Relaxed structures from a DFT study of Y on Ir's site in Ir (Fm-3m)

They can include metastable forms and reference structures, such as a clean host or a free molecule. Learned potentials proposed many of the starting structures, and made any amorphous part.

A periodic cell (Ir215Y), relaxed in r2SCAN:
216
Lattice="0 11.5368 11.5368 11.5368 0 11.5368 11.5368 11.5368 0" pbc="T T T"
Y 0 0 0
Ir 1.967 1.967 0
Ir 3.876 3.876 0
Ir 5.768 5.768 0
Ir 7.661 7.661 0
Ir 9.57 9.57 0
Ir 3.851 1.926 1.926
Ir 5.771 3.845 1.926
Ir 1.926 3.851 1.926
Ir 3.845 5.771 1.926
Ir 7.691 5.765 1.926
Ir 5.765 7.691 1.926
Ir 9.611 7.686 1.926
Ir 7.686 9.611 1.926
Ir 1.967 0 1.967
Ir 0 1.967 1.967
Ir 11.537 9.57 1.967
Ir 9.57 11.537 1.967
Ir 5.771 1.926 3.845
Ir 3.845 3.845 3.845
Ir 7.691 3.846 3.846
Ir 1.926 5.771 3.845
Ir 5.768 5.768 3.847
Ir 9.611 5.765 3.845
Ir 3.846 7.691 3.846
Ir 7.692 7.692 3.845
Ir 5.765 9.611 3.845
Ir 11.537 11.537 3.83
Ir 3.876 0 3.876
Ir 1.926 1.926 3.851
Ir 0 3.876 3.876
Ir 11.537 7.661 3.876
Ir 9.611 9.611 3.851
Ir 13.463 9.611 3.851
Ir 7.661 11.537 3.876
Ir 9.611 13.463 3.851
Ir 5.768 0 5.768
Ir 3.845 1.926 5.771
Ir 7.691 1.926 5.765
Ir 1.926 3.845 5.771
Ir 5.768 3.847 5.768
Ir 9.611 3.845 5.765
Ir 0 5.768 5.768
Ir 3.847 5.768 5.768
Ir 7.69 5.768 5.768
Ir 11.537 5.768 5.768
Ir 1.926 7.691 5.765
Ir 5.768 7.69 5.768
Ir 9.611 7.691 5.771
Ir 13.463 7.691 5.771
Ir 3.845 9.611 5.765
Ir 7.691 9.611 5.771
Ir 11.537 9.615 5.769
Ir 15.382 9.611 5.771
Ir 5.768 11.537 5.768
Ir 9.615 11.537 5.769
Ir 13.459 11.537 5.769
Ir 7.691 13.463 5.771
Ir 11.537 13.459 5.769
Ir 9.611 15.382 5.771
Ir 7.661 0 7.661
Ir 5.765 1.926 7.691
Ir 9.611 1.926 7.686
Ir 3.846 3.846 7.691
Ir 7.692 3.845 7.692
Ir 11.537 3.876 7.661
Ir 1.926 5.765 7.691
Ir 5.768 5.768 7.69
Ir 9.611 5.771 7.691
Ir 13.463 5.771 7.691
Ir 0 7.661 7.661
Ir 3.845 7.692 7.692
Ir 7.691 7.691 7.691
Ir 11.537 7.693 7.693
Ir 15.383 7.691 7.691
Ir 1.926 9.611 7.686
Ir 5.771 9.611 7.691
Ir 9.614 9.614 7.692
Ir 13.459 9.614 7.692
Ir 17.302 9.611 7.691
Ir 3.876 11.537 7.661
Ir 7.693 11.537 7.693
Ir 11.537 11.537 7.693
Ir 15.381 11.537 7.693
Ir 5.771 13.463 7.691
Ir 9.614 13.459 7.692
Ir 13.459 13.459 7.692
Ir 7.691 15.383 7.691
Ir 11.537 15.381 7.693
Ir 9.611 17.302 7.691
Ir 9.57 0 9.57
Ir 7.686 1.926 9.611
Ir 11.537 1.967 9.57
Ir 5.765 3.845 9.611
Ir 9.611 3.851 9.611
Ir 13.463 3.851 9.611
Ir 3.845 5.765 9.611
Ir 7.691 5.771 9.611
Ir 11.537 5.769 9.615
Ir 15.382 5.771 9.611
Ir 1.926 7.686 9.611
Ir 5.771 7.691 9.611
Ir 9.614 7.692 9.614
Ir 13.459 7.692 9.614
Ir 17.302 7.691 9.611
Ir 0 9.57 9.57
Ir 3.851 9.611 9.611
Ir 7.692 9.614 9.614
Ir 11.537 9.614 9.614
Ir 15.382 9.614 9.614
Ir 19.223 9.611 9.611
Ir 1.967 11.537 9.57
Ir 5.769 11.537 9.615
Ir 9.614 11.537 9.614
Ir 13.459 11.537 9.614
Ir 17.305 11.537 9.615
Ir 3.851 13.463 9.611
Ir 7.692 13.459 9.614
Ir 11.537 13.459 9.614
Ir 15.382 13.459 9.614
Ir 5.771 15.382 9.611
Ir 9.614 15.382 9.614
Ir 13.459 15.382 9.614
Ir 7.691 17.302 9.611
Ir 11.537 17.305 9.615
Ir 9.611 19.223 9.611
Ir 9.57 1.967 11.537
Ir 11.537 3.83 11.537
Ir 7.661 3.876 11.537
Ir 5.768 5.768 11.537
Ir 9.615 5.769 11.537
Ir 13.459 5.769 11.537
Ir 3.876 7.661 11.537
Ir 7.693 7.693 11.537
Ir 11.537 7.693 11.537
Ir 15.381 7.693 11.537
Ir 1.967 9.57 11.537
Ir 5.769 9.615 11.537
Ir 9.614 9.614 11.537
Ir 13.459 9.614 11.537
Ir 17.305 9.615 11.537
Ir 3.83 11.537 11.537
Ir 7.693 11.537 11.537
Ir 11.537 11.537 11.537
Ir 15.381 11.537 11.537
Ir 19.244 11.537 11.537
Ir 5.769 13.459 11.537
Ir 9.614 13.459 11.537
Ir 13.459 13.459 11.537
Ir 17.305 13.459 11.537
Ir 7.693 15.381 11.537
Ir 11.537 15.381 11.537
Ir 15.381 15.381 11.537
Ir 9.615 17.305 11.537
Ir 13.459 17.305 11.537
Ir 11.537 19.244 11.537
Ir 9.611 3.851 13.463
Ir 7.691 5.771 13.463
Ir 11.537 5.769 13.459
Ir 5.771 7.691 13.463
Ir 9.614 7.692 13.459
Ir 13.459 7.692 13.459
Ir 3.851 9.611 13.463
Ir 7.692 9.614 13.459
Ir 11.537 9.614 13.459
Ir 15.382 9.614 13.459
Ir 5.769 11.537 13.459
Ir 9.614 11.537 13.459
Ir 13.459 11.537 13.459
Ir 17.305 11.537 13.459
Ir 7.692 13.459 13.459
Ir 11.537 13.459 13.459
Ir 15.382 13.459 13.459
Ir 19.223 13.463 13.463
Ir 9.614 15.382 13.459
Ir 13.459 15.382 13.459
Ir 17.302 15.382 13.463
Ir 11.537 17.305 13.459
Ir 15.382 17.302 13.463
Ir 13.463 19.223 13.463
Ir 9.611 5.771 15.382
Ir 7.691 7.691 15.383
Ir 11.537 7.693 15.381
Ir 5.771 9.611 15.382
Ir 9.614 9.614 15.382
Ir 13.459 9.614 15.382
Ir 7.693 11.537 15.381
Ir 11.537 11.537 15.381
Ir 15.381 11.537 15.381
Ir 9.614 13.459 15.382
Ir 13.459 13.459 15.382
Ir 17.302 13.463 15.382
Ir 11.537 15.381 15.381
Ir 15.383 15.383 15.383
Ir 19.229 15.382 15.382
Ir 13.463 17.302 15.382
Ir 17.305 17.305 15.384
Ir 15.382 19.229 15.382
Ir 9.611 7.691 17.302
Ir 7.691 9.611 17.302
Ir 11.537 9.615 17.305
Ir 9.615 11.537 17.305
Ir 13.459 11.537 17.305
Ir 11.537 13.459 17.305
Ir 15.382 13.463 17.302
Ir 13.463 15.382 17.302
Ir 17.305 15.384 17.305
Ir 15.384 17.305 17.305
Ir 19.227 17.305 17.305
Ir 17.305 19.227 17.305
Ir 9.611 9.611 19.223
Ir 11.537 11.537 19.244
Ir 13.463 13.463 19.223
Ir 15.382 15.382 19.229
Ir 17.305 17.305 19.227
Ir 19.229 19.229 19.229
